Relaxed structures: amorphous Ta55Hf27Al18 oxide

A learned potential made each cell by melting and quenching, and DFT then relaxed it at 0 K.

A cell of the glass, with its volume free (Al6Hf8O70Ta18), relaxed in r2SCAN+rVV10:
102
Lattice="10.8649 0 0 0 10.8649 0 0 0 10.8649" pbc="T T T"
O 6.246 9.338 0.038
O 10.498 0.637 0.293
O 1.574 7.949 0.419
Ta 0.165 6.746 0.573
O 0.662 2.639 0.659
O 3.698 9.597 0.811
Al 3.604 0.59 0.875
Hf 2.22 3.98 0.886
Al 7.191 10.743 0.902
O 3.651 2.434 0.951
O 5.429 0.526 1.2
Ta 9.627 2.154 1.347
O 4.048 5.081 1.35
O 5.45 6.894 1.324
O 7.784 1.52 1.382
O 10.151 9.066 1.453
Hf 5.627 2.513 1.687
O 9.426 6.6 1.687
Hf 5.338 8.867 1.764
O 1.373 5.781 1.905
O 9.634 3.93 2.048
O 6.873 4.652 2.216
O 7.451 9.464 2.275
O 2.599 0.54 2.383
O 10.002 1.304 2.946
Ta 8.534 5.252 2.862
Ta 9.098 8.506 2.902
O 1.9 3.454 2.967
Ta 5.103 5.616 3.017
O 2.606 8.461 3.038
O 4.685 3.701 3.138
O 4.816 9.894 3.51
O 5.755 1.631 3.562
Hf 1.768 6.754 3.637
O 5.674 7.499 3.619
O 8.15 7.011 3.674
O 10.834 7.708 3.7
Ta 2.919 10.196 3.683
O 3.559 5.904 3.998
O 9.536 9.702 4.35
Al 10.313 0.522 4.49
O 8.931 4.572 4.572
O 1.048 10.285 4.682
Ta 1.691 3.501 4.765
O 0.796 5.243 4.772
Ta 5.303 2.854 4.866
O 6.092 4.72 4.866
Ta 5.854 8.777 5.065
O 0.559 1.971 5.152
Al 0.129 8.714 5.219
O 6.858 10.382 5.307
O 3.25 0.276 5.368
O 3.403 3.219 5.389
O 7.201 2.532 5.519
O 1.836 7.784 5.574
O 4.198 8.593 5.838
Al 7.636 4.206 5.925
O 9.376 0.926 6.035
Hf 10.143 5.477 6.235
O 10.174 7.516 6.277
O 6.692 7.812 6.389
O 5.16 1.585 6.452
O 8.155 5.872 6.528
Ta 6.844 0.878 6.682
Ta 2.042 10.632 6.714
O 9.166 3.632 6.908
O 0.758 3.822 6.899
O 0.456 9.537 6.882
Ta 10.389 2.216 7.005
O 2.548 5.634 7.024
Ta 3.051 7.436 7.052
O 4.761 6.65 7.54
O 6.673 4.28 7.556
O 1.462 1.223 7.677
Ta 6.609 6.279 7.66
O 3.022 9.556 7.9
O 6.284 10.396 7.937
O 10.622 6.014 8.122
O 9.026 9.166 8.13
Ta 10.561 8.144 8.166
O 7.504 1.845 8.265
Hf 1.498 4.957 8.596
O 1.753 7.543 8.555
O 10.227 1.724 8.796
O 7.303 7.281 9.038
Hf 7.279 9.262 9.158
Ta 7.201 3.358 9.36
O 1.792 3.112 9.475
O 0.551 9.775 9.473
O 6.086 5.236 9.681
Ta 0.94 1.458 9.889
O 4.121 7.701 9.874
O 3.07 5.14 9.998
Hf 2.562 9.094 10.023
O 10.056 7.769 10.067
O 2.528 0.398 10.274
O 8.696 3.322 10.42
O 5.969 2.74 10.541
O 0.551 5.231 10.461
O 8.415 10.301 10.486
Ta 4.64 6.058 10.55
Al 10.096 9.78 10.709

A cell of the glass, with its volume free (Al6Hf8O70Ta18), relaxed in r2SCAN+rVV10:
102
Lattice="10.9682 0 0 0 10.9682 0 0 0 10.9682" pbc="T T T"
O 7.886 10.674 0.383
O 1.977 4.67 0.526
O 5.432 9.841 0.546
O 2.181 0.937 0.617
Ta 3.092 2.681 0.565
O 10.238 1.072 0.684
O 6.428 5.511 0.701
Ta 2.263 7.159 0.817
O 2.699 8.952 0.784
Ta 3.662 10.708 0.842
O 4.564 1.483 0.913
Hf 9.285 2.866 0.918
O 7.337 8.234 1.142
Ta 8.127 6.433 1.361
O 0.584 6.499 1.751
O 8.31 4.511 1.867
Ta 7.485 9.979 2.159
O 2.526 2.974 2.297
O 10.839 3.385 2.298
Al 6.537 4.494 2.357
O 4.819 4.111 2.467
O 2.984 6.377 2.453
Hf 1.43 4.668 2.589
O 8.848 1.929 2.762
O 9.202 7.058 2.821
O 1.046 8.879 2.818
O 9.061 9.826 2.917
O 3.496 10.508 2.892
O 6.634 0.576 2.973
O 6.754 6.225 3.089
Ta 10.898 7.54 3.465
O 6.239 9.117 3.546
Al 1.844 10.238 3.547
O 0.772 0.657 3.656
Ta 10.577 2.103 3.776
O 6.637 3.332 3.792
Al 7.565 1.826 4.051
Al 3.51 6.268 4.113
Ta 4.604 3.496 4.234
O 2.88 4.58 4.248
O 0.855 6.022 4.161
O 4.26 7.924 4.247
Hf 5.131 10.892 4.232
O 4.175 1.704 4.278
Ta 6.304 7.381 4.483
O 0.608 3.396 4.666
O 5.069 5.588 4.843
O 9.109 1.959 5.154
O 7.865 7.996 5.227
O 10.654 8.367 5.186
O 2.198 9.519 5.212
O 6.473 1.059 5.36
Hf 1.452 4.801 5.884
O 2.717 6.605 5.857
O 10.449 5.296 6.127
Ta 3.771 8.198 6.138
O 4.647 10.028 6.059
O 5.391 3.449 6.169
O 10.702 10.915 6.214
O 2.721 3.164 6.31
O 7.539 5.505 6.269
O 5.49 7.433 6.461
Hf 9.146 8.835 6.496
Al 5.89 1.875 6.799
Ta 1.103 9.892 6.765
Hf 5.673 5.298 6.94
O 8.305 10.522 6.864
Hf 9.219 1.315 7.168
O 0.238 2.236 7.291
Ta 9.124 5.348 7.334
O 2.111 0.359 7.579
O 4.454 1.403 7.718
O 2.936 8.931 7.704
Ta 1.961 2.369 7.792
O 8.872 7.288 7.791
O 0.042 8.753 7.834
O 7.237 1.86 7.885
O 8.995 3.546 7.975
O 1.516 4.505 7.956
Ta 4.147 10.558 8.143
O 4.355 5.753 8.35
O 5.823 9.913 8.708
O 6.6 4.638 8.751
O 10.411 5.702 8.82
O 9.874 0.565 8.926
Al 7.571 3.182 9.012
Hf 10.219 7.668 9.479
O 8.553 9.074 9.61
O 2.058 2.847 9.701
Ta 0.915 4.747 9.803
O 6.203 7.351 9.773
O 3.534 10.659 9.834
Ta 5.162 5.509 10.096
O 1.148 6.744 10.158
Ta 6.698 9.038 10.213
Ta 9.709 10.668 10.542
O 7.816 2.716 10.625
O 10.519 3.796 10.557
O 4.425 3.861 10.571
O 10.883 9.223 10.684
O 3.815 6.593 10.881
O 9.193 6.624 10.885

A cell of the glass, with its volume free (Al6Hf9O67Ta16), relaxed in r2SCAN+rVV10:
98
Lattice="11.0152 0 0 0 11.0152 0 0 0 11.0152" pbc="T T T"
Hf 6.362 0.588 0.132
O 0.514 7.53 0.088
O 8.839 8.027 0.084
O 5.834 5.731 0.183
O 4.678 10.256 0.201
Ta 7.632 6.517 0.342
O 6.188 2.667 0.647
O 2.046 5.487 0.784
O 3.553 7.758 1.096
O 2.509 0.094 1.16
O 8.004 0.192 1.215
O 1.266 2.163 1.244
O 3.79 4.032 1.163
Al 0.604 6.346 1.334
O 10.851 10.175 1.292
Ta 3.602 9.51 1.634
O 10.971 4.709 1.758
Ta 1.938 3.804 1.893
O 6.652 7.482 1.854
O 8.497 3.107 2.035
O 5.488 0.92 2.156
O 8.371 5.884 2.328
Hf 5.055 3.027 2.351
Hf 0.989 0.169 2.546
Ta 8.665 1.339 2.51
Al 9.437 4.511 2.61
O 0.489 7.259 2.818
O 2.114 9.406 2.888
O 10.402 1.307 3.017
O 4.884 9.65 3.006
O 3.073 2.568 3.063
O 5.957 4.618 3.143
Ta 6.693 6.342 3.382
O 1.799 4.767 3.573
O 10.96 9.933 3.941
Ta 5.745 0.313 3.977
O 7.558 0.997 3.973
O 5.027 7.18 4.047
Ta 0.944 8.347 4.237
O 5.048 2.089 4.38
O 9.617 4.317 4.359
O 1.545 0.83 4.501
O 6.391 9.635 4.913
Ta 3.165 1.694 5.027
O 2.684 8.378 5.046
Ta 4.519 8.702 4.983
O 4.109 10.836 4.985
O 7.459 6.642 5.083
Ta 1.675 4.997 5.443
O 0.609 6.704 5.407
O 9.05 10.411 5.529
O 10.034 1.951 5.551
O 2.634 3.341 5.64
Hf 10.896 0.158 5.702
Ta 9.612 3.665 6.125
O 3.142 5.844 6.116
O 0.301 9.039 6.181
O 6.404 0.812 6.355
Ta 7.523 10.221 6.44
O 0.324 4.301 6.639
O 7.824 4.254 6.614
O 2.804 1.112 6.834
O 4.802 8.258 6.76
Hf 7.528 6.263 7.079
O 9.585 6.318 7.198
Ta 0.064 7.507 7.306
O 7.633 8.476 7.274
O 5.565 5.751 7.418
O 4.901 2.758 7.574
O 10.824 0.34 7.665
Hf 3.773 6.821 7.782
O 9.086 2.505 7.862
Hf 7.019 2.065 7.971
O 1.712 7.061 8.021
O 8.054 0.045 8.084
Ta 3.926 1.143 8.362
Al 5.148 4.324 8.363
O 4.102 10.3 8.467
O 10.305 8.455 8.765
Ta 9.772 1.057 9.047
O 6.637 3.798 9.104
O 3.783 5.15 9.15
O 5.718 1.148 9.282
O 7.485 6.885 9.307
Hf 8.228 8.808 9.273
O 4.276 7.689 9.601
Al 4.884 9.336 9.685
O 2.912 1.683 9.779
O 6.6 9.706 9.937
O 9.435 10.407 10.047
O 0.119 1.669 10.082
O 8.032 1.826 10.054
O 1.346 10.259 10.088
Al 7.429 3.448 10.645
Ta 10.942 9.249 10.686
Al 1.637 0.975 10.765
O 8.418 4.841 10.988
Hf 3.918 6.04 11

A cell of the glass, with its volume free (Al5Hf8O66Ta17), relaxed in r2SCAN+rVV10:
96
Lattice="10.7392 0 0 0 10.7392 0 0 0 10.7392" pbc="T T T"
Hf 4.834 5.449 0.001
O 8.858 8.37 0.22
O 10.411 10.678 0.22
O 5.758 10.057 0.366
O 0.36 7.813 0.579
O 3.348 8.876 0.727
O 9.214 5.979 1.038
O 2.321 4.13 1.066
O 4.885 3.676 1.198
Hf 9.722 1.725 1.257
O 3.175 0.501 1.544
Ta 3.36 2.441 1.57
Ta 10.154 9.314 1.582
O 8.421 10.638 1.616
O 6.194 1.455 1.78
O 10.466 3.633 1.784
O 4.633 6.247 1.831
O 6.84 8.515 1.894
O 7.062 4.89 2.096
O 1.151 9.258 2.246
Ta 6.627 10.408 2.246
O 8.273 2.833 2.343
Ta 8.956 4.74 2.436
Ta 6.257 3.205 2.634
Al 1.259 4.271 2.569
Ta 2.968 9.515 2.716
O 10.482 0.589 2.755
O 1.77 2.512 2.85
O 4.327 2.348 3.166
O 0.051 5.625 3.207
O 9.424 8.556 3.306
O 4.951 9.953 3.322
O 3.119 7.824 3.509
O 2.492 5.02 3.638
Ta 3.999 6.089 3.557
Al 1.053 1.146 3.771
O 5.219 4.519 3.969
O 2.317 10.704 3.973
O 7.317 10.449 4.122
O 8.701 4.85 4.412
O 6.615 2.615 4.478
Ta 8.544 9.115 4.901
Ta 10.402 6.331 4.981
Hf 4.41 2.93 5.156
O 4.589 6.606 5.306
Ta 5.435 10.188 5.329
O 4.412 0.998 5.402
O 0.527 1.66 5.357
O 0.783 7.678 5.643
O 8.88 7.267 5.684
O 6.841 8.526 5.664
O 2.542 3.16 5.786
Hf 7.488 3.862 5.839
O 0.181 4.994 6.085
O 4.227 9.028 6.081
O 9.728 9.791 6.113
O 2.058 10.45 6.565
O 6.564 0.126 6.675
Al 1.713 4.417 6.686
O 7.101 5.493 6.733
Ta 1.609 1.473 6.872
O 5.473 3.359 6.862
Ta 3.821 7.266 6.933
O 2.799 5.671 7.076
Hf 0.701 9.118 7.161
Hf 7.208 7.315 7.304
O 8.377 3 7.361
O 3.405 1.821 7.822
O 1.208 3.319 7.992
O 5.313 7.142 7.983
O 2.443 8.194 7.968
O 0.33 0.654 8.105
Al 6.284 10.687 8.36
Ta 4.796 2.753 8.62
O 8.548 7.027 8.702
O 4.623 10.236 8.777
O 6.342 1.634 8.937
O 0.103 8.203 8.86
O 7.083 9.212 8.896
Ta 7.979 3.372 9.17
O 3.611 4.093 9.427
O 6.213 4.121 9.527
O 9.171 4.72 9.56
Al 0.75 0.606 9.787
Hf 1.602 4.013 9.844
O 0.82 5.847 9.759
O 2.077 10.185 9.78
Hf 1.975 7.923 10.003
O 3.375 6.567 10.096
Ta 9.808 6.7 10.053
O 8.656 2.095 10.318
O 3.976 1.755 10.421
O 6.332 6.767 10.44
Ta 3.892 10.514 10.446
O 0.885 2.192 10.566
Ta 6.972 8.442 10.702

A cell of the glass, with its volume free (Al5Hf9O68Ta17), relaxed in r2SCAN+rVV10:
99
Lattice="10.7884 0 0 0 10.7884 0 0 0 10.7884" pbc="T T T"
O 3.599 9.332 0.094
O 6.229 8.787 0.248
Hf 1.683 5.131 0.263
Al 1.102 1.798 0.385
O 3.795 5.275 0.359
Hf 5.966 1.874 0.559
O 8.299 10.39 0.699
O 6.111 3.844 0.871
O 10.1 2.287 0.96
O 8.379 4.656 1.176
O 8.507 7.326 1.378
O 2.153 6.842 1.458
O 0.012 4.596 1.61
Al 0.993 8.174 1.629
O 4.216 1.992 1.686
Ta 7.623 8.832 1.724
O 1.904 9.724 1.872
Ta 4.047 9.366 1.974
O 1.685 1.778 2.052
O 4.63 7.624 2.112
O 2.386 4.357 2.246
O 5.602 10.447 2.32
O 6.9 1.813 2.367
Ta 3.681 5.957 2.355
Hf 7.059 3.898 2.743
O 10.703 7.404 2.682
Hf 9.532 5.888 2.768
O 4.822 4.463 2.965
Ta 3.342 2.899 3.063
Hf 0.031 2.977 3.071
O 8.914 9.545 3.097
O 6.76 8.264 3.349
O 8.945 3.551 3.359
O 7.391 5.764 3.423
O 10.427 0.947 3.604
Hf 1.603 0.288 3.684
O 3.367 9.661 3.724
Ta 6.259 0.792 3.969
O 3.064 6.402 4.044
O 1.839 2.375 4.239
O 0.156 4.798 4.219
O 4.5 1.698 4.264
O 0.549 9.605 4.616
O 6.588 2.794 4.697
Ta 9.444 10.289 4.696
O 7.947 0.687 4.833
O 9.177 6.626 4.809
Ta 7.24 7.17 4.832
O 3.79 3.966 5.193
O 5.504 10.307 5.164
Al 3.981 5.732 5.346
O 5.544 6.511 5.284
Al 3.847 9.836 5.428
O 2.507 0.201 5.634
O 7.88 8.939 5.558
Ta 5.157 2.922 5.932
Ta 10.212 5.269 5.935
O 10.712 0.966 6.208
O 3.019 8.58 6.402
O 8.532 4.655 6.454
O 9.902 9.419 6.631
Hf 1.142 9.859 6.65
O 0.276 3.758 6.779
O 3.33 5.808 6.937
O 6.007 4.158 7.038
O 7.476 7.024 7.05
O 4.883 1.567 7.19
O 0.125 6.53 7.157
Ta 0.497 2.076 7.595
Ta 8.221 8.957 7.564
O 2.407 2.389 7.911
Ta 7.307 5.287 7.923
Ta 2.945 7.269 7.938
O 6.42 9.411 8.072
O 1.056 0.221 8.304
O 1.403 8.567 8.325
O 3.605 10.309 8.576
O 8.688 10.556 8.705
Ta 3.784 1.488 8.837
O 4.456 7.719 8.858
O 8.941 7.868 8.91
O 10.046 2.239 9.035
O 8.529 4.554 9.133
Hf 10.777 7.182 9.128
O 6.026 5.544 9.265
O 1.99 6.298 9.312
Ta 5.239 9.386 9.538
O 4.741 2.917 9.738
O 5.423 0.49 9.959
Hf 1.778 9.978 9.958
Ta 9.132 0.739 10.247
O 2.576 1.086 10.348
O 10.53 5.591 10.254
O 1.202 3.368 10.373
Al 5.152 4.545 10.369
O 7.88 2.18 10.483
O 0.205 0.272 10.723
Ta 9.541 3.923 10.732
O 0.575 8.408 10.7
